Relaxed structures: amorphous In56Hf28Mg16 oxide

A learned potential made each cell by melting and quenching, and DFT then relaxed it at 0 K.

A cell of the glass, with its volume free (Hf11In22Mg6O61), relaxed in r2SCAN+rVV10:
100
Lattice="10.9271 0 0 0 10.9271 0 0 0 10.9271" pbc="T T T"
O 9.607 6.416 0.032
O 2.782 6.613 0.059
In 7.62 7.167 0.22
In 5.118 4.804 0.416
O 7.161 5.168 0.358
In 10.074 9.513 0.448
Mg 5.783 9.309 0.64
O 9.169 3.431 0.69
O 3.198 3.975 0.916
O 0.79 5.208 0.898
Hf 2.452 8.582 0.902
O 5.848 2.9 1.013
O 0.61 2.083 1.056
O 9.129 0.384 1.188
O 1.106 10.027 1.208
O 3.215 1.113 1.447
O 6.206 0.169 1.475
Mg 10.634 6.761 1.728
O 4.187 8.913 1.748
Mg 7.519 3.694 1.767
Hf 2.578 5.503 2.06
O 6.92 8.023 2.087
In 10.743 3.828 2.171
O 4.619 5.878 2.304
O 1.593 7.339 2.327
O 9.819 8.425 2.292
Hf 1.497 0.676 2.392
In 4.953 1.644 2.554
In 7.909 0.279 2.8
O 9.921 5.74 3.208
In 5.077 7.789 3.199
O 7.402 4.885 3.341
O 10.554 0.101 3.435
O 7.042 2.107 3.498
O 1.46 4.559 3.456
In 8.231 7.085 3.491
O 9.821 2.763 3.63
O 2.086 10.043 3.658
O 4.192 3.232 3.761
In 0.292 8.971 3.868
O 1.644 1.929 4.046
O 4.871 0.293 4.128
In 5.504 4.826 4.229
O 6.417 6.929 4.678
O 7.583 10.478 4.699
In 8.346 3.67 4.826
O 3.575 5.549 4.796
Hf 10.717 1.442 4.924
Hf 2.613 3.588 4.98
O 9.549 7.946 4.98
In 10.872 6.036 5.074
O 4.088 8.258 5.051
In 3.377 10.264 5.179
O 1.313 7.656 5.335
In 6.178 1.189 5.43
O 6.424 3.529 5.842
O 9.005 1.981 6.047
O 9.713 4.68 6.087
In 8.904 9.67 6.065
O 10.858 10.634 6.052
O 1.547 5.042 6.236
Hf 2.855 6.754 6.261
In 5.771 7.919 6.425
O 0.984 2.164 6.51
O 3.983 0.498 6.719
O 3.723 3.384 6.676
O 4.77 6.22 7.24
O 7.423 8.707 7.268
O 6.583 0.876 7.442
In 0.231 3.867 7.533
O 4.042 8.486 7.637
Mg 2.979 1.95 7.702
In 5.412 4.226 7.661
O 9.136 10.852 7.836
Hf 8.069 2.129 7.873
Hf 0.184 0.673 8.005
O 1.86 10.557 8.11
O 2.012 6.852 8.355
O 7.337 3.867 8.562
In 4.029 10.435 8.586
O 9.922 2.382 8.718
Mg 1.624 8.799 8.812
In 7.527 10.072 8.869
O 1.516 2.441 8.955
O 10.453 5.091 8.965
Hf 4.073 7.035 9.27
O 4.467 4.99 9.412
O 4.105 1.603 9.46
O 7.861 1.326 9.83
O 5.703 10.276 9.804
O 10.736 0.101 9.92
Mg 8.73 4.698 10.043
O 3.205 8.966 9.988
Hf 0.7 6.207 10.053
O 5.664 7.524 10.344
O 0.578 8.177 10.369
O 8.223 9.039 10.519
In 5.908 1.318 10.578
Hf 9.756 1.665 10.767
In 2.526 2.365 10.752

A cell of the glass, with its volume free (Hf11In22Mg6O61), relaxed in r2SCAN+rVV10:
100
Lattice="10.8087 0 0 0 10.8087 0 0 0 10.8087" pbc="T T T"
O 2.726 5.951 0.063
In 1.059 1.712 0.544
O 5.386 5.909 0.485
O 1.2 10.357 0.531
Hf 5.457 1.147 0.586
O 9.892 2.41 0.621
In 3.69 4.227 0.59
O 0.264 7.501 0.565
O 7.006 2.51 0.658
In 7.121 9.011 0.786
O 8.889 5.058 0.865
Mg 9.181 6.962 1.034
In 3.117 9.522 0.979
In 6.879 4.571 1.276
O 9.293 9.94 1.261
In 8.444 1.055 1.395
O 2.693 2.644 1.441
In 1.62 6.427 1.861
O 7.342 7.263 1.896
O 4.949 8.871 1.995
O 6.672 0.098 2.134
O 4.062 0.479 2.132
O 5.062 3.918 2.189
Mg 5.323 6.982 2.247
In 9.788 3.746 2.457
O 0.785 4.69 2.573
O 0.849 1.359 2.685
O 1.941 8.519 2.664
In 10.742 9.131 2.661
O 3.512 6.215 2.917
O 9.748 7.313 2.946
O 8.733 1.948 3.2
O 7.951 4.657 3.21
Hf 2.761 1.745 3.293
Hf 5.404 10.29 3.573
Hf 8.111 6.626 3.895
Hf 4.665 4.654 4.027
O 6.004 6.228 4.022
O 9.744 10.073 4.148
O 2.951 3.513 4.214
In 10.444 1.249 4.471
Mg 7.851 3.157 4.502
In 2.812 7.515 4.497
O 4.273 0.866 4.625
O 5.789 3.182 4.722
O 10.128 3.313 4.703
In 1.06 4.366 4.725
O 7.253 8.369 4.727
O 1.125 6.397 4.846
O 1.734 0.824 4.949
O 4.38 8.975 4.868
O 6.755 0.261 5.073
O 9.134 5.907 5.483
Hf 8.354 9.811 5.603
O 4.042 5.977 5.652
Hf 2.987 10.422 5.906
O 1.89 8.74 6.007
Hf 5.73 1.735 6.146
In 5.608 7.46 6.055
O 9.612 0.556 6.374
O 7.517 2.903 6.469
In 0.144 7.017 6.529
O 1.522 3.924 6.725
O 9.645 8.641 6.706
In 8.433 4.8 7.148
O 4.578 0.163 7.154
In 3.189 4.937 7.226
O 4.336 2.861 7.313
O 6.983 6.482 7.251
O 7.309 9.546 7.479
Mg 0.083 10.158 7.474
O 2.071 10.649 7.688
O 2 6.611 7.839
O 4.563 8.297 7.83
In 8.572 1.42 7.958
O 9.663 3.149 8.104
O 6.497 1.323 8.192
O 9.825 6.192 8.196
Mg 2.477 8.585 8.153
Mg 0.746 3.342 8.341
In 8.293 7.743 8.267
In 3.326 1.346 8.639
O 4.549 5.238 8.724
Hf 5.745 10.001 8.667
In 5.821 3.503 8.752
O 0.554 8.608 8.776
O 9.81 0.091 9.105
O 7.526 4.475 9.152
O 1.639 2.062 9.42
In 0.876 6.471 9.589
Hf 4.537 6.979 9.745
O 0.55 4.491 9.933
O 6.058 8.307 9.885
In 9.369 3.961 10.026
O 4.276 0.052 10.063
O 3.109 8.335 10.094
O 4.601 2.681 10.226
O 8.766 8.185 10.238
Hf 10.441 9.473 10.312
O 6.815 10.763 10.41

A cell of the glass, with its volume free (Hf11In22Mg7O62), relaxed in r2SCAN+rVV10:
102
Lattice="10.9728 0 0 0 10.9728 0 0 0 10.9728" pbc="T T T"
O 3.362 5.418 0.229
O 0.319 4.429 0.428
O 10.609 9.72 0.436
In 1.522 6.191 0.769
O 8.172 0.184 0.907
In 4.039 9.212 0.874
In 7.443 3.935 1.009
In 2.84 1.276 1.06
O 9.194 2.735 1.131
O 8.195 8.295 1.112
Hf 4.953 5.999 1.381
O 0.865 1.642 1.524
O 5.111 0.141 1.598
O 2.411 10.252 1.576
In 9.201 6.574 1.768
O 5.399 8.033 1.908
Hf 10.959 3.384 2.185
O 6.987 5.679 2.225
In 0.443 10.601 2.192
O 0.362 7.035 2.295
O 3.195 6.907 2.633
In 8.555 1.278 2.675
O 4.635 4.543 2.695
O 6.837 2.781 2.818
O 1.538 4.507 2.95
In 7.709 9.189 2.872
O 9.613 4.836 2.991
Hf 5.468 1.326 3.122
O 3.462 1.823 3.067
O 9.624 10.096 3.286
O 7.047 0.143 3.646
O 10.157 2.086 3.619
Hf 1.618 6.437 3.836
O 9.094 7.508 3.782
In 4.589 7.94 3.861
In 6.344 4.728 4.018
In 3.239 3.787 4.112
O 0.901 10.706 4.305
O 6.549 8.719 4.49
In 2.71 0.601 4.944
Hf 9.507 5.583 4.875
Hf 10.377 8.94 4.905
O 3.832 9.543 4.88
O 5.487 6.505 5.014
O 4.918 1.031 5.1
Mg 10.539 1.028 5.177
O 1.239 8.033 5.199
O 0.448 5.552 5.325
O 2.916 5.654 5.26
O 2.09 2.602 5.373
O 5.07 3.787 5.424
O 7.657 5.268 5.578
In 5.774 10.238 5.721
O 9.723 3.818 5.9
In 7.29 7.415 5.991
O 9.462 7.481 6.183
O 9.81 10.362 6.153
Mg 5.645 2.271 6.47
Mg 2.865 8.967 6.534
In 0.708 3.541 6.619
In 4.571 5.589 6.64
Mg 1.477 6.439 6.785
O 7.467 1.682 6.853
O 10.921 1.673 6.974
O 7.198 9.459 7.04
O 2.37 10.86 6.958
In 8.338 3.538 7.349
Mg 8.366 0.04 7.425
O 3.093 7.276 7.516
O 4.639 9.784 7.538
O 6.183 7.002 7.724
In 0.387 10.92 7.921
O 4.629 1.822 8.003
O 0.798 5.039 8.082
Mg 9.706 7.639 8.149
O 0.347 8.793 8.122
O 6.706 4.33 8.352
O 3.964 4.759 8.424
O 8.964 5.803 8.358
Hf 3.599 0.269 8.666
Hf 6.068 8.952 8.806
O 9.525 0.044 9.118
O 9.546 3.213 9.107
O 8.11 8.107 9.325
Hf 7.165 6.045 9.401
In 3.633 6.56 9.408
In 5.12 3.331 9.476
Hf 10.391 5.005 9.625
O 1.804 10.91 9.584
O 7.074 10.479 9.65
O 4.615 10.042 10.017
O 5.518 7.386 10.118
In 1.024 8.932 10.101
O 0.085 6.907 10.201
In 8.814 1.689 10.275
O 4.015 1.697 10.437
O 6.8 2.348 10.593
Hf 8.716 9.619 10.638
Mg 5.904 0.592 10.825
O 5.923 4.938 10.826
O 2.673 7.922 10.782
O 8.624 5.482 10.929

A cell of the glass, with its volume free (Hf11In22Mg6O61), relaxed in r2SCAN+rVV10:
100
Lattice="10.9617 0 0 0 10.9617 0 0 0 10.9617" pbc="T T T"
O 7.584 2.621 0.13
In 8.934 9.861 0.079
In 5.634 10.585 0.086
O 9.729 0.959 0.291
O 4.625 1.399 0.396
O 1.157 5.169 0.554
O 4.076 7.041 0.628
In 6.315 7.109 0.631
O 1.988 10.535 0.824
In 5.635 3.264 1.171
In 3.168 5.159 1.172
In 2.748 1.446 1.495
O 9.38 4.128 1.738
O 5.63 9.238 1.687
Hf 8.915 2.077 1.829
O 0.161 7.229 1.806
In 0.958 9.195 1.944
O 9.692 9.625 2.003
O 7.777 6.736 2.073
O 3.556 3.289 2.26
Mg 0.02 5.205 2.257
O 5.572 5.033 2.512
Mg 4.17 7.889 2.487
O 7.109 2.899 2.685
O 7.998 0.474 2.805
O 10.466 1.526 3.019
In 9.352 7.774 2.982
O 3.071 6.104 3.067
In 7.645 4.954 3.303
O 2.663 8.841 3.324
O 2.378 0.799 3.43
In 6.523 9.608 3.564
O 0.795 4.227 3.701
O 9.683 5.987 3.921
Hf 9.742 10.794 3.903
In 4.273 4.529 4.026
O 0.214 9.267 3.976
O 5.392 7.943 4.061
Mg 7.162 1.688 4.197
In 1.364 2.363 4.322
O 8.412 9.04 4.419
In 2.425 7.093 4.728
O 8.742 3.561 4.79
Hf 1.994 10.242 4.772
O 6.087 0.093 4.919
O 6.617 5.24 5.217
O 0.361 0.363 5.334
Hf 10.476 4.694 5.265
O 3.186 3.28 5.375
O 8.684 0.681 5.455
O 3.944 5.893 5.718
O 6.227 2.456 5.793
In 5.726 7.05 5.871
O 3.144 0.247 6.095
O 0.35 3.005 6.056
O 1.238 5.863 6.102
O 2.287 8.682 6.131
Mg 4.323 1.912 6.332
Mg 8.672 8.733 6.342
Hf 7.518 3.894 6.476
Hf 6.863 0.574 6.724
In 10.215 1.435 6.766
O 9.336 4.843 6.928
Hf 2.782 4.595 7.053
O 5.055 8.664 7.101
O 7.434 7.383 7.196
O 10.145 7.946 7.222
O 7.744 9.955 7.546
O 8.117 2.062 7.623
In 1.136 7.551 7.59
O 5.146 0.588 7.719
Hf 3.591 10.01 7.71
O 4.426 3.447 7.842
O 7.001 4.685 8.244
In 9.107 6.383 8.194
O 1.851 3.377 8.319
O 3.477 5.883 8.457
Hf 6.51 8.687 8.594
O 10.347 0.771 8.706
O 2.374 8.651 8.802
O 2.621 0.427 8.882
O 0.454 6.03 8.929
Hf 5.257 4.986 9.138
O 5.678 6.959 9.346
In 3.392 2.257 9.426
O 4.8 9.484 9.512
Hf 8.678 1.703 9.587
O 9.683 3.505 9.689
Mg 3.794 7.625 9.656
In 0.703 3.956 9.878
In 0.907 0.126 10.051
O 7.406 0.157 10.059
O 9.055 6.498 10.258
O 10.835 9.167 10.438
O 7.366 8.6 10.503
O 4.123 3.959 10.569
In 0.089 7.066 10.679
O 1.634 2.18 10.809
In 8.411 4.657 10.905
O 6.391 5.045 10.955

A cell of the glass, with its volume free (Hf11In22Mg6O61), relaxed in r2SCAN+rVV10:
100
Lattice="10.8317 0 0 0 10.8317 0 0 0 10.8317" pbc="T T T"
O 9.302 1.428 0.01
O 3.881 3.757 0.092
Hf 3.767 5.852 0.054
O 1.563 2.11 0.353
O 6.699 0.14 0.522
O 3.626 0.25 0.542
Hf 7.216 9.015 0.46
In 7.364 2.212 0.571
Hf 8.976 5.527 0.758
In 1.215 7.844 0.838
O 0.829 10.005 0.879
In 0.931 3.946 1.064
O 5.267 8.834 1.296
O 7.722 7.17 1.449
O 7.717 4.177 1.455
O 10.316 6.975 1.485
O 8.887 9.684 1.501
O 4.986 5.55 1.59
Hf 1.915 0.679 1.779
In 5.255 0.418 1.976
O 5.952 2.335 2.05
O 2.734 6.981 2.045
In 4.299 3.542 2.188
O 10.195 4.401 2.304
Mg 9.746 0.306 2.588
O 2.214 4.301 2.699
In 6.324 6.501 2.826
O 3.448 1.631 2.873
In 3.917 8.682 2.9
O 0.544 1.536 2.958
In 9.314 8.099 2.985
O 2.327 9.943 3.105
In 8.555 3.654 3.337
O 8.438 1.553 3.351
O 10.411 9.652 3.836
O 5.107 10.323 3.822
Hf 3.044 5.948 3.908
O 4.723 7.162 3.963
O 7.413 8.093 4.045
O 4.361 4.362 4.125
In 0.979 3.252 4.189
O 7.316 5.222 4.24
O 2.007 7.679 4.656
In 4.063 1.175 4.84
O 9.707 6.803 4.793
Hf 1.315 9.631 4.861
O 9.855 3.367 5.055
Mg 6.443 9.661 5.109
O 1.673 5.024 5.236
In 8.921 1.328 5.355
O 5.743 2.23 5.471
In 5.867 4.356 5.603
Hf 7.908 6.959 5.706
O 2.282 2.493 5.824
O 2.72 10.743 5.836
O 0.069 0.487 5.855
In 0.58 6.643 5.984
O 8.161 10.337 5.961
O 4.265 5.85 6.161
O 6.298 8.096 6.483
O 0.699 8.698 6.716
O 5.558 10.782 6.665
Mg 9.155 4.158 6.75
In 3.148 4.252 6.829
Mg 9.878 9.811 6.849
O 7.418 5.339 6.899
O 8.082 2.5 6.951
O 8.81 8.119 7.149
Hf 1.095 1.48 7.316
Hf 6.123 1.771 7.539
Mg 3.77 10.669 7.489
O 5.18 3.646 7.609
O 10.215 5.652 7.593
In 4.832 7.196 7.625
O 1.926 6.105 7.829
O 10.534 2.98 7.926
In 7.131 9.55 7.878
O 3.68 8.859 8.073
O 10.266 0.31 8.402
O 2.163 3.274 8.412
In 1.81 8.139 8.466
O 2.187 0.483 8.562
O 7.519 0.596 8.58
Hf 0.746 4.688 8.848
O 4.727 1.046 8.854
Hf 8.977 1.916 8.876
Mg 6.564 4.803 8.856
In 9.288 7.178 8.891
O 4.957 5.976 9.296
O 7.291 3.031 9.44
O 6.038 8.719 9.493
O 0.178 8.116 9.709
O 8.507 9.031 9.696
O 8.022 5.904 9.833
In 3.249 2.038 9.879
In 4.274 9.505 10.192
O 10.229 4.446 10.335
O 2.935 7.858 10.386
In 10.091 10.229 10.381
O 1.765 5.412 10.54

A cell of the glass, with its volume free (Hf11In22Mg7O62), relaxed in r2SCAN+rVV10:
102
Lattice="10.8373 0 0 0 10.8373 0 0 0 10.8373" pbc="T T T"
O 3.492 5.339 0.334
O 9.177 0.189 0.383
In 2.263 1.409 0.432
Hf 10.468 7.098 0.364
Mg 10.461 4.189 0.627
O 8.926 5.652 0.605
O 6.101 4.903 0.748
Hf 5.405 1.057 0.984
O 1.276 3.053 1.127
O 6.484 10.25 1.118
O 3.652 0.027 1.15
In 4.71 6.901 1.219
In 8.514 2.099 1.275
O 9.078 8.265 1.294
O 0.97 5.972 1.415
O 4.283 2.903 1.487
O 0.79 8.596 1.879
O 1.037 0.496 2.081
In 2.434 4.565 2.085
In 10.039 10.016 2.078
O 6.712 2.115 2.286
O 9.85 3.415 2.441
In 8.244 6.495 2.438
In 2.53 9.784 2.539
O 6.334 7.111 2.557
Hf 5.679 4.003 2.694
O 3.975 8.302 2.712
O 4.171 5.427 2.904
In 6.165 9.09 2.923
O 9.379 0.969 2.964
Hf 0.329 2.089 3.128
O 7.426 4.668 3.292
Mg 0.704 7.168 3.313
O 8.229 9.49 3.403
O 10.017 5.983 3.515
O 5.705 0.119 3.73
O 1.849 3.391 3.754
In 7.6 0.922 4.097
O 2.96 0.325 4.217
Mg 3.961 6.963 4.325
O 5.111 3.088 4.442
O 1.977 6.367 4.586
Hf 8.82 4.802 4.75
O 0.171 8.854 4.654
O 8.212 6.953 4.834
In 3.272 2.318 4.996
Hf 9.066 8.809 5.028
O 0.41 1.379 5.067
O 8.181 2.674 5.11
O 5.823 8.4 5.075
Mg 1.31 4.641 5.192
In 4.603 10.094 5.35
O 2.962 8.829 5.406
In 1.479 10.508 5.695
O 8.769 10.78 5.691
Mg 6.453 3.27 5.839
O 4.884 6.019 5.84
O 10.376 4.093 5.861
O 7.39 4.974 6.191
Hf 6.657 6.904 6.221
Mg 9.782 2.082 6.255
O 2.647 3.851 6.374
In 1.728 7.464 6.382
O 5.957 0.236 6.599
O 2.927 1.158 6.829
O 8.216 8.55 6.889
O 10.745 6.573 7.068
In 4.24 4.842 7.387
O 0.979 9.279 7.382
O 5.523 2.85 7.528
Hf 7.747 10.54 7.462
O 8.417 1.607 7.851
Mg 2.053 2.674 7.865
O 2.873 6.535 7.904
O 0.12 2.594 8.008
In 10.33 4.671 7.999
In 4.659 0.934 8.123
In 10.031 8.219 8.142
O 6.385 7.1 8.195
O 3.869 9.811 8.283
O 8.401 4.858 8.715
O 9.35 10.117 8.744
In 7.346 3.088 8.809
O 2.993 4.084 9.083
O 5.722 4.862 9.108
In 5.146 8.454 9.146
O 6.54 10.121 9.101
In 2.096 9.457 9.256
In 10.108 1.151 9.417
O 1.266 0.458 9.737
Hf 2.256 6.099 9.733
O 8.855 7.511 9.697
O 0.83 7.851 9.742
O 0.362 5.311 9.837
O 4.027 1.715 10.001
Hf 7.298 6.024 9.976
O 3.426 7.837 10.325
O 9.336 2.863 10.396
Hf 4.644 3.752 10.395
O 6.399 2.285 10.483
In 7.897 9.383 10.598
O 6.292 7.67 10.759
